Relaxed point defects in SnGe7 (P-43m)

Each is one defect in a periodic cell, named by the atoms that it adds and removes. Nearby atoms may have rearranged, and its site needn't be the most stable one. Unless it was free, the lattice is the bulk crystal's, which may come from another functional.

One interstitial H atom (Ge42HSn6, charge -1), loosely relaxed in r2SCAN:
49
Lattice="-5.7946 -5.7946 5.7946 -5.7946 5.7946 5.7946 -5.7946 0 -11.5893" pbc="T T T"
Ge -8.698 0.03 -8.679
Ge -7.287 1.518 -7.273
Ge -10.098 4.3 -7.282
Sn -11.583 -5.779 -5.784
Ge -8.723 -2.853 -5.799
Sn -11.587 0.024 -5.782
Sn -5.781 0.034 -5.772
Ge -8.691 2.911 -5.768
Ge -10.076 -4.295 -4.286
Ge -13.085 -1.469 -4.285
Ge -7.37 -1.393 -4.32
Ge -10.108 1.522 -4.268
Ge -11.594 -2.898 -2.907
Ge -14.496 0.017 -2.881
Ge -11.634 2.897 -2.879
Ge -5.808 2.897 -2.879
Ge -2.925 0 -2.818
Ge -8.721 0.05 -2.846
Ge -4.42 -1.624 -1.646
Ge -10.112 -1.509 -1.494
Ge -13.105 1.503 -1.467
Ge -10.136 4.263 -1.462
Ge -7.369 -4.342 -1.403
Ge -7.278 1.51 -1.443
Ge -8.707 -2.866 0.044
Sn -11.592 -0.009 0.005
Sn -5.727 -0.036 -0.041
Ge -8.672 2.925 0.037
Ge -10.075 -4.284 1.537
Ge -13.092 -1.479 1.529
Ge -7.269 -1.451 1.501
Ge -1.511 -1.465 1.504
Ge -10.031 1.453 1.473
Ge -4.308 1.508 1.495
Ge -7.29 4.346 1.539
H -12.868 1.631 1.588
Ge -11.956 2.561 2.565
Ge -5.805 -2.874 2.897
Ge -8.664 0.011 2.934
Ge -5.806 2.901 2.907
Ge -14.533 -0.027 2.955
Ge -7.283 -4.274 4.314
Ge -10.099 -1.481 4.307
Ge -4.324 -1.468 4.284
Ge -7.301 1.534 4.346
Ge -8.692 -2.875 5.81
Sn -11.57 0.019 5.831
Ge -8.732 2.985 5.781
Ge -10.07 1.538 7.298

One interstitial H atom (Ge84HSn12, charge +1), relaxed in r2SCAN:
97
Lattice="5.7946 11.5893 5.7946 5.7946 5.7946 -11.5893 -5.7946 11.5893 -5.7946" pbc="T T T"
Ge 0.004 14.48 -14.484
Ge 2.901 17.363 -14.472
Ge 1.496 15.883 -13.084
Sn -0.002 11.594 -11.586
Ge 2.902 14.474 -11.583
Sn 0.013 17.382 -11.59
Ge 2.98 20.235 -11.518
Ge 4.223 10.128 -10.165
Ge 1.491 13.097 -10.094
Ge 7.287 13.097 -10.093
Ge -1.498 15.899 -10.101
Ge 4.295 15.894 -10.103
Ge 1.491 18.885 -10.079
Ge 4.337 21.704 -10.061
Ge 5.542 8.445 -8.933
Ge -2.888 11.589 -8.692
Ge 2.88 11.582 -8.682
Ge 0.001 14.49 -8.694
Ge 5.799 14.491 -8.697
Ge 2.903 17.368 -8.688
Ge 0.004 20.279 -8.682
Ge 5.812 20.265 -8.679
Ge 2.904 23.17 -8.673
H 6.486 9.412 -7.923
Ge 4.212 7.22 -7.277
Ge 1.478 10.099 -7.295
Ge -1.496 13.1 -7.299
Ge 4.293 13.103 -7.314
Ge 1.495 15.893 -7.295
Ge 7.289 15.896 -7.297
Ge 4.29 18.891 -7.298
Ge 1.493 21.691 -7.288
Ge 7.276 21.698 -7.3
Ge 4.296 24.691 -7.29
Ge 7.565 10.348 -7.029
Ge 2.895 2.895 -5.789
Sn -0.008 5.805 -5.786
Ge -2.897 8.686 -5.791
Ge 2.876 8.69 -5.796
Sn -0.004 11.595 -5.792
Ge -2.899 14.497 -5.808
Ge 2.895 14.48 -5.794
Ge 8.693 14.486 -5.797
Sn 0.006 17.387 -5.8
Sn 5.785 17.378 -5.803
Ge 2.898 20.277 -5.794
Ge 8.654 20.254 -5.826
Sn 5.76 11.658 -5.728
Ge -4.272 13.04 -4.351
Ge 1.49 7.299 -4.292
Ge -1.498 10.1 -4.305
Ge 4.294 10.078 -4.302
Ge 1.503 13.084 -4.304
Ge 7.307 13.122 -4.261
Ge -1.481 15.882 -4.311
Ge 4.294 15.891 -4.305
Ge 10.09 15.883 -4.301
Ge 1.503 18.882 -4.303
Ge 7.269 18.88 -4.302
Ge 4.294 21.692 -4.307
Ge -2.893 5.783 -2.892
Ge 2.905 5.791 -2.901
Ge -0.003 8.689 -2.891
Ge 2.897 11.569 -2.897
Ge 0.016 14.481 -2.899
Ge 5.78 14.488 -2.88
Ge 8.641 17.328 -2.912
Ge -2.813 17.439 -2.925
Ge 2.901 17.373 -2.896
Ge 0.026 20.294 -2.91
Ge 5.786 20.278 -2.898
Ge 1.492 4.305 -1.517
Ge -1.499 7.296 -1.499
Ge 4.294 7.298 -1.5
Ge 1.495 10.091 -1.498
Ge -1.48 13.085 -1.513
Ge 4.287 13.084 -1.502
Ge 1.502 15.89 -1.5
Ge 7.26 15.881 -1.48
Ge -1.451 18.925 -1.489
Ge 4.291 18.889 -1.503
Ge 1.513 21.687 -1.51
Sn 0.015 5.793 -0.007
Ge 2.902 8.684 0.002
Sn 0.007 11.582 0.001
Sn 5.794 11.592 0.001
Ge 2.897 14.476 0.002
Sn 0.02 17.386 0.003
Ge 4.298 10.098 1.49
Ge 1.497 13.088 1.493
Ge 7.292 13.091 1.496
Ge 4.291 15.894 1.49
Ge 1.504 18.889 1.503
Ge 2.897 11.574 2.892
Ge 5.792 14.482 2.889
Ge 4.289 13.093 4.276
Sn 5.774 11.563 5.763

In in place of one Sn atom (Ge84InSn11, charge -1), relaxed in r2SCAN:
96
Lattice="5.7946 11.5893 5.7946 5.7946 5.7946 -11.5893 -5.7946 11.5893 -5.7946" pbc="T T T"
Ge 1.492 15.894 -13.102
Ge 2.894 14.482 -11.594
Sn 0.002 17.383 -11.596
Ge 2.899 20.277 -11.589
Ge 4.299 10.085 -10.098
Ge 1.498 13.087 -10.094
Ge -1.498 15.894 -10.103
Ge 4.3 15.885 -10.1
Ge 1.496 18.883 -10.095
Ge 4.298 21.687 -10.097
Ge 5.819 8.681 -8.695
Ge 2.905 11.574 -8.691
Ge -0.004 14.474 -8.694
Ge 5.806 14.483 -8.687
Ge 2.903 17.37 -8.692
Ge 0.001 20.276 -8.691
Ge 5.803 20.276 -8.695
Ge 2.9 23.167 -8.683
Ge 5.775 26.075 -8.699
Ge 4.297 7.298 -7.307
Ge 1.488 10.1 -7.293
Ge 7.286 10.106 -7.29
Ge -1.511 13.093 -7.294
Ge 4.297 13.093 -7.297
Ge 1.491 15.887 -7.301
Ge 7.304 15.892 -7.289
Ge 4.3 18.886 -7.3
Ge 1.491 21.688 -7.288
Ge 7.293 21.69 -7.296
Ge 4.297 24.682 -7.29
Ge 2.894 8.678 -5.798
Sn -0.007 11.588 -5.793
Sn 5.792 11.588 -5.786
Ge -2.902 14.474 -5.77
Ge 2.896 14.479 -5.793
Ge 8.697 14.48 -5.767
Sn 0.009 17.383 -5.798
Sn 5.804 17.383 -5.795
Ge 2.905 20.274 -5.794
Ge 8.7 20.267 -5.813
Sn 5.799 23.175 -5.8
Ge 2.89 26.062 -5.788
Ge 1.494 7.293 -4.296
Ge -1.512 10.099 -4.305
Ge 4.288 10.092 -4.306
Ge -4.321 13.071 -4.321
Ge 1.494 13.087 -4.298
Ge 7.285 13.087 -4.292
Ge -1.495 15.9 -4.306
Ge 4.301 15.892 -4.307
Ge 10.105 15.911 -4.319
Ge 1.503 18.882 -4.305
Ge 7.307 18.881 -4.299
Ge 4.308 21.687 -4.307
Ge 2.897 5.779 -2.89
Ge -0.005 8.689 -2.899
Ge -2.904 11.599 -2.905
Ge 2.898 11.575 -2.891
Ge -0.001 14.483 -2.895
Ge 5.795 14.482 -2.889
Ge 8.699 17.35 -2.894
Ge -2.887 17.379 -2.888
Ge 2.907 17.372 -2.897
Ge 0.027 20.277 -2.891
Ge 5.802 20.269 -2.905
Ge 2.902 23.144 -2.891
Ge 1.494 4.29 -1.497
Ge -1.498 7.292 -1.499
Ge 4.293 7.299 -1.499
Ge 1.491 10.091 -1.494
Ge -1.501 13.086 -1.502
Ge 4.293 13.091 -1.496
Ge 1.495 15.892 -1.498
Ge 7.286 15.894 -1.488
Ge -1.497 18.9 -1.498
Ge 4.301 18.887 -1.501
Ge 1.48 21.706 -1.485
Sn 0.002 5.784 0.002
Ge 2.901 8.687 0.013
Sn 0 11.591 0.001
Sn 5.795 11.589 0.01
Ge 2.894 14.479 0.007
Sn 0.002 17.387 0.001
Sn 5.79 17.381 0.003
Ge 2.891 20.278 -0.02
In 0.001 23.17 -0.001
Ge 1.496 7.289 1.496
Ge 4.3 10.097 1.506
Ge 1.499 13.079 1.498
Ge 7.292 13.087 1.511
Ge 4.295 15.894 1.493
Ge 1.496 18.895 1.495
Ge 2.911 11.596 2.912
Ge 5.777 14.474 2.904
Ge 2.896 17.378 2.894
Ge 4.319 13.073 4.316

One interstitial Li atom (Ge56LiSn8), relaxed in r2SCAN with the lattice free:
65
Lattice="11.6329 0 0 0 11.6199 0 0 0 11.6199" pbc="T T T"
Ge 1.524 1.49 1.487
Ge 7.338 1.496 1.493
Ge 4.333 4.295 1.493
Ge 10.14 4.31 1.483
Ge 1.515 7.316 1.493
Ge 7.341 7.301 1.483
Ge 4.324 10.121 1.487
Ge 10.143 10.115 1.493
Ge 5.835 2.896 2.893
Ge 11.616 2.87 2.867
Ge 2.924 5.806 2.879
Ge 8.74 5.806 2.892
Ge 0.013 8.715 2.893
Ge 5.865 8.741 2.867
Ge 2.924 11.615 2.897
Ge 8.74 11.615 2.895
Ge 4.333 1.496 4.292
Ge 10.14 1.486 4.307
Ge 1.473 4.27 4.268
Ge 7.347 4.29 4.287
Ge 4.375 7.341 4.268
Ge 10.134 7.321 4.287
Ge 1.515 10.115 4.292
Ge 7.341 10.125 4.307
Ge 2.924 2.882 5.803
Ge 8.74 2.895 5.803
Li 2.924 5.806 5.803
Sn 5.882 5.806 5.803
Sn 11.599 5.806 5.803
Ge 2.924 8.729 5.803
Ge 8.74 8.716 5.803
Sn 0.023 11.615 5.803
Sn 5.825 11.615 5.803
Ge 1.515 1.496 7.313
Ge 7.341 1.486 7.298
Ge 4.375 4.27 7.338
Ge 10.134 4.29 7.318
Ge 1.473 7.341 7.338
Ge 7.347 7.321 7.318
Ge 4.333 10.115 7.313
Ge 10.14 10.125 7.298
Ge 0.013 2.896 8.712
Ge 5.865 2.87 8.738
Ge 2.924 5.806 8.727
Ge 8.74 5.806 8.713
Ge 5.835 8.715 8.712
Ge 11.616 8.741 8.738
Ge 2.924 11.615 8.708
Ge 8.74 11.615 8.71
Ge 4.324 1.49 10.118
Ge 10.143 1.496 10.112
Ge 1.515 4.295 10.113
Ge 7.341 4.31 10.122
Ge 4.333 7.316 10.113
Ge 10.14 7.301 10.122
Ge 1.524 10.121 10.118
Ge 7.338 10.115 10.112
Ge 2.924 2.9 11.613
Ge 8.74 2.898 11.613
Sn 0.023 5.806 11.613
Sn 5.825 5.806 11.613
Ge 2.924 8.711 11.613
Ge 8.74 8.713 11.613
Sn 0.01 11.615 11.613
Sn 5.838 11.615 11.613

One interstitial N atom (Ge56NSn8, net moment 0.9 μB), relaxed in r2SCAN with the lattice free:
65
Lattice="11.762 0.0006 0.0005 0.0003 11.5364 -0.061 0.0004 -0.061 11.5364" pbc="T T T"
Sn -0.001 5.733 -0.011
Sn 0.044 0.16 0.171
Ge 4.469 4.292 1.415
Ge 10.028 4.361 1.371
Ge 7.367 7.321 1.423
Ge 4.371 10.018 1.432
Ge 10.276 10.057 1.45
Ge 7.387 1.458 1.468
Ge 1.536 7.234 1.451
Ge 1.75 1.635 1.645
Ge 3.074 5.803 2.788
Ge 8.711 5.825 2.823
Ge 0.014 8.626 2.838
Ge 5.864 8.647 2.84
Ge 8.745 11.449 2.812
N 1.128 2.885 2.895
Ge 5.901 2.859 2.87
Ge 3.021 11.486 2.862
Ge 11.086 3.171 3.182
Ge 1.9 4.101 4.111
Ge 10.269 7.18 4.2
Ge 7.414 9.948 4.24
Ge 1.539 10.019 4.22
Ge 4.469 1.405 4.303
Ge 7.398 4.255 4.265
Ge 4.393 7.26 4.251
Ge 10.028 1.361 4.371
Sn 0.025 5.475 5.486
Sn -0.001 -0.021 5.743
Sn 5.877 5.737 5.747
Ge 2.911 8.589 5.729
Ge 8.873 8.572 5.721
Ge 3.074 2.778 5.814
Ge 8.711 2.813 5.835
Sn 5.924 11.427 5.754
Ge 1.457 7.112 7.123
Ge 1.536 1.44 7.244
Ge 10.269 4.19 7.191
Ge 7.43 7.206 7.217
Ge 4.344 9.969 7.218
Ge 10.27 10.001 7.2
Ge 7.367 1.413 7.331
Ge 4.393 4.24 7.271
Ge 0.014 2.827 8.637
Ge 2.911 5.718 8.599
Ge 8.873 5.711 8.583
Ge 0.009 8.592 8.603
Ge 5.892 8.591 8.602
Ge 2.929 11.474 8.599
Ge 8.854 11.475 8.618
Ge 5.864 2.829 8.658
Ge 4.371 1.421 10.028
Ge 1.539 4.21 10.029
Ge 7.414 4.23 9.958
Ge 4.344 7.208 9.98
Ge 10.27 7.19 10.012
Ge 7.423 9.98 9.99
Ge 10.276 1.44 10.067
Ge 1.498 10.05 10.061
Sn 5.924 5.744 11.437
Ge 8.745 2.802 11.459
Ge 3.021 2.851 11.497
Ge 2.929 8.588 11.485
Ge 8.854 8.607 11.486
Sn 5.87 11.449 11.459

One interstitial B atom (BGe56Sn8), relaxed in r2SCAN with the lattice free:
65
Lattice="11.5693 0 -0.0253 0 11.7774 -0.0001 -0.0253 0.0001 11.5693" pbc="T T T"
Sn 5.744 0.014 0.023
Sn 0.119 0.06 0.127
Ge 4.412 9.965 1.355
Ge 7.259 1.54 1.495
Ge 1.54 1.807 1.548
Ge 10.023 4.395 1.459
Ge 4.311 4.451 1.456
Ge 1.468 7.38 1.476
Ge 7.34 7.396 1.462
Ge 10.093 10.291 1.484
Ge 11.469 8.726 2.846
Ge 8.664 0.014 2.875
B 2.879 1.118 2.888
Ge 5.828 3.067 2.851
Ge 11.5 3.067 2.899
Ge 2.88 5.902 2.888
Ge 8.664 5.882 2.875
Ge 5.86 8.726 2.904
Ge 2.88 10.949 2.888
Ge 4.219 1.807 4.228
Ge 10.069 1.54 4.255
Ge 7.305 4.395 4.291
Ge 1.448 4.451 4.319
Ge 4.291 7.38 4.299
Ge 9.988 7.396 4.288
Ge 7.236 10.291 4.266
Ge 1.347 9.965 4.42
Sn 5.64 0.06 5.648
Sn 0.015 0.014 5.752
Ge 8.661 2.931 5.774
Ge 2.843 3.067 5.836
Sn 5.79 5.88 5.798
Sn 11.51 5.932 5.801
Ge 8.635 8.875 5.771
Ge 2.896 8.726 5.868
Ge 7.212 1.498 7.221
Ge 4.258 10.291 7.244
Ge 10.064 10.292 7.247
Ge 1.487 1.54 7.267
Ge 4.283 4.395 7.313
Ge 10.042 4.363 7.269
Ge 1.454 7.396 7.348
Ge 7.261 7.439 7.269
Ge 5.763 8.875 8.643
Ge 2.867 0.014 8.672
Ge 8.651 0.013 8.66
Ge 5.766 2.931 8.669
Ge 11.537 2.931 8.65
Ge 2.867 5.882 8.672
Ge 8.652 5.902 8.66
Ge 11.54 8.875 8.676
Ge 1.451 4.395 10.032
Ge 7.261 4.363 10.05
Ge 4.28 7.396 9.996
Ge 4.246 1.54 10.077
Ge 10.091 1.498 10.099
Ge 10.042 7.439 10.05
Ge 1.476 10.291 10.101
Ge 7.239 10.292 10.072
Ge 8.642 2.931 11.545
Ge 2.891 3.067 11.508
Sn 5.793 5.932 11.519
Sn 11.513 5.88 11.521
Ge 2.838 8.726 11.477
Ge 8.668 8.875 11.548

One interstitial Na atom (Ge56NaSn8), relaxed in r2SCAN with the lattice free:
65
Lattice="11.6571 0 0 0 11.6406 0 0 0 11.6406" pbc="T T T"
Na 2.926 0.009 0.006
Sn 5.928 0.009 0.006
Sn 11.581 0.009 0.006
Ge 8.754 2.932 0.006
Ge 2.926 2.96 0.006
Sn 0.02 5.829 0.006
Sn 5.832 5.829 0.006
Ge 2.926 8.698 0.006
Ge 8.754 8.727 0.006
Ge 7.369 1.533 1.53
Ge 4.337 4.334 1.522
Ge 10.153 4.344 1.504
Ge 1.514 7.325 1.522
Ge 7.356 7.314 1.504
Ge 10.139 10.126 1.53
Ge 1.428 1.577 1.574
Ge 4.424 10.082 1.574
Ge 8.754 0.009 2.929
Ge 5.84 2.923 2.92
Ge 2.926 5.829 2.921
Ge 8.754 5.829 2.919
Ge 0.011 8.736 2.92
Ge 2.926 0.009 2.958
Ge 11.614 2.971 2.968
Ge 5.894 8.688 2.968
Ge 4.337 1.525 4.331
Ge 10.153 1.507 4.341
Ge 1.522 4.338 4.335
Ge 7.349 4.325 4.322
Ge 4.33 7.32 4.335
Ge 10.16 7.334 4.322
Ge 1.514 10.134 4.331
Ge 7.356 10.152 4.341
Sn 0.02 0.009 5.826
Sn 5.832 0.009 5.826
Ge 2.926 2.924 5.826
Ge 8.754 2.922 5.826
Sn 0.002 5.829 5.826
Sn 5.849 5.829 5.826
Ge 2.926 8.734 5.826
Ge 8.754 8.737 5.826
Ge 1.514 1.525 7.322
Ge 7.356 1.507 7.312
Ge 4.33 4.338 7.317
Ge 10.16 4.325 7.331
Ge 1.522 7.32 7.317
Ge 7.349 7.334 7.331
Ge 4.337 10.134 7.322
Ge 10.153 10.152 7.312
Ge 2.926 0.009 8.695
Ge 8.754 0.009 8.724
Ge 0.011 2.923 8.733
Ge 5.894 2.971 8.685
Ge 2.926 5.829 8.731
Ge 8.754 5.829 8.734
Ge 5.84 8.736 8.733
Ge 11.614 8.688 8.685
Ge 10.139 1.533 10.123
Ge 4.424 1.577 10.079
Ge 1.514 4.334 10.131
Ge 7.356 4.344 10.149
Ge 4.337 7.325 10.131
Ge 10.153 7.314 10.149
Ge 1.428 10.082 10.079
Ge 7.369 10.126 10.123

One interstitial Al atom (AlGe56Sn8), relaxed in r2SCAN with the lattice free:
65
Lattice="11.6479 0 0 0 11.6479 0 0 0 11.6666" pbc="T T T"
Ge 8.734 2.89 0.003
Sn 11.637 5.811 0.01
Ge 2.892 8.731 0.003
Sn 5.813 11.635 0.01
Ge 4.261 4.259 1.438
Ge 7.365 7.363 1.438
Ge 1.478 1.476 1.512
Ge 7.334 1.482 1.507
Ge 10.141 4.29 1.507
Ge 1.485 7.331 1.507
Ge 4.292 10.139 1.507
Ge 10.148 10.145 1.512
Ge 5.813 2.87 2.923
Ge 11.637 2.889 2.923
Ge 2.873 5.811 2.923
Al 5.813 5.811 2.923
Ge 8.753 5.811 2.923
Ge 11.637 8.732 2.923
Ge 5.813 8.751 2.923
Ge 2.891 11.635 2.923
Ge 8.735 11.635 2.923
Ge 4.292 1.482 4.339
Ge 10.148 1.476 4.334
Ge 1.485 4.29 4.339
Ge 10.141 7.331 4.339
Ge 1.478 10.145 4.334
Ge 7.334 10.139 4.339
Ge 7.365 4.259 4.408
Ge 4.261 7.363 4.408
Ge 2.892 2.89 5.842
Sn 11.637 5.811 5.835
Ge 8.734 8.731 5.842
Sn 5.813 11.635 5.835
Sn 11.637 11.635 5.849
Ge 8.783 2.84 5.901
Sn 5.813 5.811 5.931
Ge 2.843 8.781 5.901
Ge 1.492 1.49 7.352
Ge 7.32 1.469 7.359
Ge 4.282 4.279 7.373
Ge 10.154 4.303 7.359
Ge 1.472 7.318 7.359
Ge 7.344 7.342 7.373
Ge 10.134 10.131 7.352
Ge 4.306 10.152 7.359
Ge 5.813 2.879 8.756
Ge 11.637 2.894 8.756
Ge 2.882 5.811 8.756
Ge 8.744 5.811 8.756
Ge 5.813 8.742 8.756
Ge 11.637 8.727 8.756
Ge 2.897 11.635 8.756
Ge 8.729 11.635 8.756
Ge 7.344 4.279 10.139
Ge 4.282 7.342 10.139
Ge 4.306 1.469 10.154
Ge 10.134 1.49 10.161
Ge 1.472 4.303 10.154
Ge 10.154 7.318 10.154
Ge 1.492 10.131 10.161
Ge 7.32 10.152 10.154
Ge 2.843 2.84 11.611
Sn 5.813 5.811 11.581
Ge 8.783 8.781 11.611
Sn 11.637 11.635 11.663

One interstitial F atom (FGe56Sn8), relaxed in r2SCAN with the lattice free:
65
Lattice="11.5999 -0.0038 0.0038 -0.0038 11.5999 0.0038 0.0038 0.0038 11.5999" pbc="T T T"
Ge 1.496 1.493 1.473
Ge 7.287 1.489 1.478
Ge 4.29 4.288 1.493
Ge 10.099 4.279 1.502
Ge 1.491 7.285 1.478
Ge 7.292 7.289 1.492
Ge 4.282 10.097 1.502
Ge 10.096 10.094 1.502
Ge 2.876 -0.001 2.907
Ge 0.002 2.874 2.907
Ge 5.803 2.889 2.893
Ge 2.891 5.801 2.893
Ge 8.692 5.787 2.883
Ge 5.789 8.69 2.883
Ge 11.591 8.665 2.893
Ge 8.667 11.589 2.893
Ge 4.31 1.493 4.288
Ge 10.046 1.49 4.292
Ge 1.496 4.308 4.288
Ge 7.287 4.303 4.292
Ge 4.306 7.285 4.292
Ge 10.082 7.283 4.295
Ge 1.492 10.043 4.292
Ge 7.285 10.079 4.295
F 1.407 1.405 4.376
Sn 0.061 0.058 5.723
Ge 2.876 2.874 5.782
Ge 8.671 2.892 5.792
Sn 5.792 5.79 5.802
Sn 11.596 5.796 5.791
Ge 2.894 8.669 5.792
Ge 8.705 8.702 5.801
Sn 5.798 11.594 5.791
Ge 1.496 1.493 7.338
Ge 7.289 1.49 7.302
Ge 4.286 4.283 7.284
Ge 10.1 4.283 7.287
Ge 1.492 7.287 7.302
Ge 7.297 7.295 7.287
Ge 4.286 10.098 7.287
Ge 10.132 10.13 7.255
Ge 5.793 2.902 8.691
Ge 11.595 2.892 8.716
Ge 2.904 5.791 8.691
Ge 8.699 5.792 8.688
Ge 5.794 8.697 8.688
Ge 11.586 8.702 8.683
Ge 2.894 11.593 8.716
Ge 8.705 11.584 8.683
Ge 4.31 1.493 10.096
Ge 10.085 1.49 10.098
Ge 1.495 4.307 10.096
Ge 7.295 4.293 10.092
Ge 4.295 7.293 10.092
Ge 10.1 7.295 10.09
Ge 1.492 10.083 10.098
Ge 7.297 10.098 10.09
Ge 2.895 2.892 11.58
Ge 8.696 2.902 11.594
Sn 5.795 5.793 11.592
Sn 11.585 5.79 11.595
Ge 2.904 8.694 11.594
Ge 8.699 8.697 11.593
Sn 5.792 11.583 11.595
Sn 11.596 11.594 11.589

One interstitial Co atom (CoGe56Sn8, net moment 1.2 μB), relaxed in r2SCAN with the lattice free:
65
Lattice="11.6158 0.0085 0.0085 0.0085 11.6158 0.0085 0.0085 0.0085 11.6158" pbc="T T T"
Sn 5.862 5.864 0.011
Ge 4.331 4.333 1.417
Ge 1.519 1.521 1.501
Ge 7.306 1.489 1.468
Ge 10.109 4.317 1.494
Ge 1.487 7.308 1.468
Ge 7.346 7.348 1.533
Ge 4.315 10.111 1.494
Ge 10.136 10.139 1.506
Ge 8.712 0.015 2.895
Ge 5.882 2.914 2.893
Ge 11.602 2.919 2.899
Ge 8.745 5.831 2.916
Ge 2.912 5.884 2.893
Ge 0.013 8.714 2.895
Ge 5.829 8.747 2.916
Ge 2.917 11.604 2.899
Co 3.651 3.653 3.633
Ge 4.331 1.437 4.313
Ge 10.109 1.515 4.296
Ge 1.435 4.333 4.313
Ge 7.345 4.33 4.309
Ge 4.328 7.347 4.309
Ge 10.141 7.332 4.316
Ge 1.513 10.111 4.296
Ge 7.33 10.143 4.316
Sn 5.862 0.032 5.844
Ge 8.745 2.937 5.81
Sn 5.818 5.82 5.799
Sn 0.03 5.864 5.844
Ge 2.935 8.747 5.81
Ge 8.728 8.73 5.811
Sn 11.621 11.624 5.789
Ge 2.912 2.914 5.864
Ge 1.487 1.489 7.287
Ge 7.346 1.553 7.327
Ge 4.328 4.33 7.326
Ge 10.141 4.337 7.311
Ge 1.551 7.348 7.327
Ge 7.322 7.324 7.303
Ge 4.335 10.143 7.311
Ge 10.133 10.135 7.312
Ge 2.914 0.015 8.693
Ge 8.734 0.024 8.716
Ge 0.013 2.916 8.693
Ge 5.829 2.937 8.726
Ge 2.935 5.831 8.726
Ge 8.728 5.832 8.709
Ge 0.022 8.736 8.716
Ge 5.83 8.73 8.709
Ge 4.315 1.515 10.091
Ge 10.136 1.526 10.118
Ge 1.513 4.317 10.091
Ge 7.33 4.337 10.123
Ge 4.335 7.332 10.123
Ge 10.133 7.333 10.114
Ge 1.524 10.139 10.118
Ge 7.331 10.135 10.114
Sn 0.025 0.027 11.614
Ge 2.917 2.919 11.583
Ge 8.72 2.924 11.61
Sn 11.621 5.809 11.603
Ge 2.922 8.723 11.61
Ge 8.743 8.745 11.619
Sn 5.807 11.624 11.603

One interstitial Cl atom (ClGe56Sn8), relaxed in r2SCAN with the lattice free:
65
Lattice="11.6682 0.0634 -0.0634 0.0634 11.6684 -0.061 -0.0634 -0.0611 11.6792" pbc="T T T"
Ge 8.782 2.954 -0.053
Ge 8.734 8.713 -0.09
Ge 2.971 8.765 -0.051
Sn 11.482 11.464 -0.07
Sn 5.831 0.066 -0.016
Sn 0.08 5.818 -0.011
Cl 1.972 1.768 0.066
Ge 10.205 4.361 1.419
Ge 7.358 7.342 1.442
Ge 4.368 10.198 1.423
Ge 7.378 1.534 1.469
Ge 4.421 4.397 1.529
Ge 1.556 7.358 1.473
Ge 10.054 10.032 1.501
Ge 1.002 0.988 2.019
Ge 8.79 5.852 2.84
Ge 5.868 8.779 2.835
Ge 5.875 2.905 2.895
Ge 2.93 5.855 2.893
Ge 11.698 8.748 2.868
Ge 8.773 11.678 2.864
Ge 11.589 2.986 2.971
Ge 2.986 11.559 2.996
Ge 4.334 1.517 4.322
Ge 10.127 1.517 4.335
Ge 1.542 4.318 4.321
Ge 7.384 4.341 4.269
Ge 10.184 7.342 4.272
Ge 4.366 7.365 4.265
Ge 7.364 10.166 4.269
Ge 1.535 10.089 4.356
Ge 2.931 2.911 5.828
Ge 8.769 2.938 5.797
Sn 0.014 5.781 5.846
Sn 5.88 5.861 5.754
Ge 2.961 8.732 5.808
Ge 8.782 8.763 5.769
Sn 0.04 11.625 5.841
Sn 5.867 11.66 5.782
Ge 7.402 1.496 7.249
Ge 1.518 1.495 7.338
Ge 10.187 4.327 7.309
Ge 4.371 4.355 7.259
Ge 1.519 7.366 7.262
Ge 7.374 7.354 7.283
Ge 4.352 10.16 7.306
Ge 10.191 10.172 7.275
Ge 5.972 2.959 8.579
Ge 2.969 5.932 8.604
Ge 8.738 0.013 8.745
Ge 8.783 5.851 8.692
Ge 0.035 8.718 8.743
Ge 5.87 8.759 8.695
Ge 2.904 0.018 8.776
Ge 0.041 2.874 8.784
Ge 4.532 1.548 9.948
Ge 1.558 4.486 9.98
Ge 7.374 4.338 10.097
Ge 10.188 7.341 10.095
Ge 4.353 7.354 10.101
Ge 1.528 10.146 10.149
Ge 7.355 10.17 10.1
Ge 10.165 1.511 10.153
Ge 3.394 3.365 11.181
Sn 5.822 5.803 11.604

One interstitial He atom (Ge56HeSn8), relaxed in r2SCAN with the lattice free:
65
Lattice="11.5992 0 0 0 11.5992 0 0 0 11.6031" pbc="T T T"
Ge 1.482 1.499 1.494
Ge 7.303 1.519 1.459
Ge 4.285 4.302 1.494
Ge 10.089 4.305 1.492
Ge 1.479 7.294 1.492
Ge 7.283 7.297 1.494
Ge 4.265 10.08 1.459
Ge 10.086 10.1 1.494
Ge 2.881 0 2.893
He 5.784 0 2.893
Ge 8.688 0 2.893
Ge 5.784 2.903 2.893
Ge 11.584 2.901 2.893
Ge 2.883 5.8 2.893
Ge 8.685 5.8 2.893
Ge 5.784 8.696 2.893
Ge 11.584 8.698 2.893
Ge 4.265 1.519 4.328
Ge 10.086 1.499 4.293
Ge 1.479 4.305 4.295
Ge 7.283 4.302 4.293
Ge 4.285 7.297 4.293
Ge 10.089 7.294 4.295
Ge 1.482 10.1 4.293
Ge 7.303 10.08 4.328
Sn 5.784 0 5.816
Sn 11.584 0 5.791
Ge 2.87 2.914 5.808
Ge 8.683 2.899 5.793
Sn 5.784 5.8 5.791
Sn 11.584 5.8 5.796
Ge 2.885 8.7 5.793
Ge 8.699 8.685 5.808
Ge 1.477 1.498 7.295
Ge 7.286 1.502 7.301
Ge 4.286 4.307 7.295
Ge 10.084 4.3 7.293
Ge 1.484 7.299 7.293
Ge 7.282 7.292 7.295
Ge 4.282 10.098 7.301
Ge 10.091 10.101 7.295
Ge 2.879 0 8.695
Ge 8.689 0 8.695
Ge 5.784 2.905 8.695
Ge 11.584 2.9 8.695
Ge 2.884 5.8 8.695
Ge 8.684 5.8 8.695
Ge 5.784 8.694 8.695
Ge 11.584 8.699 8.695
Ge 4.282 1.502 10.089
Ge 10.091 1.498 10.095
Ge 1.484 4.3 10.097
Ge 7.282 4.307 10.095
Ge 4.286 7.292 10.095
Ge 10.084 7.299 10.097
Ge 1.477 10.101 10.095
Ge 7.286 10.098 10.089
Sn 5.784 0 11.574
Sn 11.584 0 11.599
Ge 2.885 2.899 11.597
Ge 8.699 2.914 11.582
Sn 5.784 5.8 11.599
Sn 11.584 5.8 11.594
Ge 2.87 8.685 11.582
Ge 8.683 8.7 11.597
